Relaxed structures: Fm-3m AgBr(111) on R3m InSe(0001)

2 cells of AgBr(111) on 2 of InSe(0001), with [1-10] along [1-210]; the film is strained by −0.9% and −0.9% in the plane and +1.5% along its normal. The learned potential PET-MAD placed the film on the substrate, for up to three pairs of terminations. DFT then relaxed up to 6 Å on each side of the interface, with the rest of the substrate held and the rest of the film rigid, and the same atoms of each slab alone.

The interface (14 Ag, 14 Br, 12 In and 12 Se atoms), relaxed in r2SCAN+rVV10:
52
Lattice="4.022 0 0 0 6.9663 0 0 0 60.48" pbc="T T F"
Se 0.005 0.006 7.076
Se 2.016 3.489 7.076
In 0.005 2.328 8.349
In 2.016 5.812 8.349
In 0 2.322 11.145
In 2.011 5.805 11.145
Se 0 0 12.415
Se 2.011 3.483 12.415
Se 0 2.322 15.519
Se 2.011 5.805 15.519
In 2.011 1.161 16.789
In 0 4.644 16.789
In 2.011 1.161 19.577
In 0 4.644 19.577
Se 0 2.322 20.847
Se 2.011 5.805 20.847
Se 2.011 1.161 23.952
Se 0 4.644 23.952
In 2.011 3.49 25.228
In 4.021 6.963 25.213
In 2.014 3.543 28.025
In 0.002 6.892 28
Se 2.01 1.159 29.205
Se 0.004 4.631 29.354
Ag 1.739 1.273 31.829
Br 2.049 3.677 32.73
Br 3.82 6.733 32.733
Ag 3.99 2.384 34.254
Ag 1.806 5.808 34.567
Br 1.845 1.224 36.039
Br 3.847 4.653 36.17
Ag 3.858 0.024 37.781
Ag 1.847 3.507 37.781
Br 3.858 2.346 39.462
Br 1.847 5.829 39.462
Ag 1.847 1.185 41.144
Ag 3.858 4.668 41.144
Br 3.858 0.024 42.826
Br 1.847 3.507 42.826
Ag 3.858 2.346 44.507
Ag 1.847 5.829 44.507
Br 1.847 1.185 46.189
Br 3.858 4.668 46.189
Ag 3.858 0.024 47.871
Ag 1.847 3.507 47.871
Br 1.849 5.821 49.514
Br 3.865 2.341 49.599
Ag 3.857 4.666 51.232
Ag 1.844 1.175 51.381
Br 3.853 6.946 52.908
Ag 3.841 2.493 53.147
Br 1.835 4.132 53.34

The strained slab of Fm-3m AgBr(111) alone (14 Ag and 14 Br atoms), relaxed in r2SCAN+rVV10:
28
Lattice="4.022 0 0 0 6.9663 0 0 0 34.56" pbc="T T F"
Br 3.881 6.38 6.757
Ag 1.869 1.02 7.098
Br 1.877 3.552 7.198
Ag 3.879 2.399 8.759
Ag 1.845 5.781 8.898
Br 1.842 1.164 10.5
Br 3.854 4.67 10.609
Ag 3.854 0.021 12.24
Ag 1.843 3.504 12.24
Br 3.854 2.343 13.921
Br 1.843 5.826 13.921
Ag 1.843 1.182 15.603
Ag 3.854 4.665 15.603
Br 3.854 0.021 17.285
Br 1.843 3.504 17.285
Ag 3.854 2.343 18.967
Ag 1.843 5.826 18.967
Br 1.843 1.182 20.648
Br 3.854 4.665 20.648
Ag 3.854 0.021 22.33
Ag 1.843 3.504 22.33
Br 1.845 5.818 23.973
Br 3.861 2.339 24.058
Ag 3.852 4.663 25.691
Ag 1.84 1.173 25.84
Br 3.849 6.943 27.367
Ag 3.836 2.49 27.606
Br 1.83 4.13 27.799

The interface (14 Ag, 14 Br, 12 In and 12 Se atoms), relaxed in r2SCAN+rVV10:
52
Lattice="4.022 0 0 0 6.9663 0 0 0 64" pbc="T T F"
Se 0.005 0.006 7.748
Se 2.016 3.489 7.748
In 0.005 2.328 9.021
In 2.016 5.812 9.021
In 0 2.322 11.817
In 2.011 5.805 11.817
Se 0 0 13.087
Se 2.011 3.483 13.087
Se 0 2.322 16.191
Se 2.011 5.805 16.191
In 2.011 1.161 17.461
In 0 4.644 17.461
In 2.011 1.161 20.249
In 0 4.644 20.249
Se 0 2.322 21.52
Se 2.011 5.805 21.52
Se 2.011 1.161 24.624
Se 0 4.644 24.624
In 0 0 25.881
In 2.011 3.486 25.901
In 2.009 3.486 28.7
In 0.001 6.962 28.655
Se 2.013 1.139 29.926
Se 4.019 4.662 29.962
Br 0.066 2.256 32.827
Ag 2.002 1.101 34.206
Ag 3.623 4.13 34.52
Br 3.46 6.423 35.788
Br 1.605 3.018 36.349
Ag 3.622 1.752 37.79
Ag 1.574 5.431 37.759
Br 1.603 0.695 39.467
Br 3.614 4.178 39.467
Ag 1.603 3.017 41.148
Ag 3.614 6.5 41.148
Br 3.614 1.856 42.83
Br 1.603 5.339 42.83
Ag 1.603 0.695 44.512
Ag 3.614 4.178 44.512
Br 1.603 3.017 46.193
Br 3.614 6.5 46.193
Ag 3.614 1.856 47.875
Ag 1.603 5.339 47.875
Br 1.603 0.695 49.557
Br 3.614 4.178 49.557
Ag 1.601 3.151 51.26
Ag 3.617 6.373 51.271
Br 3.611 1.841 52.669
Br 1.597 5.421 53.27
Ag 1.603 0.78 54.528
Ag 3.634 3.803 54.732
Br 1.628 2.706 56.228

The strained slab of Fm-3m AgBr(111) alone (14 Ag and 14 Br atoms), relaxed in r2SCAN+rVV10:
28
Lattice="4.022 0 0 0 6.9663 0 0 0 38.4" pbc="T T F"
Br 2.863 2.355 7.447
Ag 0.901 1.292 8.899
Ag 3.566 4.063 9.265
Br 3.792 6.4 10.499
Br 1.579 3.012 11.108
Ag 3.583 1.697 12.514
Ag 1.631 5.443 12.496
Br 1.587 0.697 14.211
Br 3.598 4.181 14.211
Ag 1.587 3.019 15.893
Ag 3.598 6.503 15.893
Br 3.598 1.858 17.575
Br 1.587 5.341 17.575
Ag 1.587 0.697 19.256
Ag 3.598 4.181 19.256
Br 1.587 3.019 20.938
Br 3.598 6.503 20.938
Ag 3.598 1.858 22.62
Ag 1.587 5.341 22.62
Br 1.587 0.697 24.301
Br 3.598 4.181 24.301
Ag 1.585 3.153 26.005
Ag 3.601 6.376 26.016
Br 3.595 1.844 27.413
Br 1.581 5.424 28.015
Ag 1.587 0.782 29.273
Ag 3.618 3.806 29.476
Br 1.612 2.709 30.972
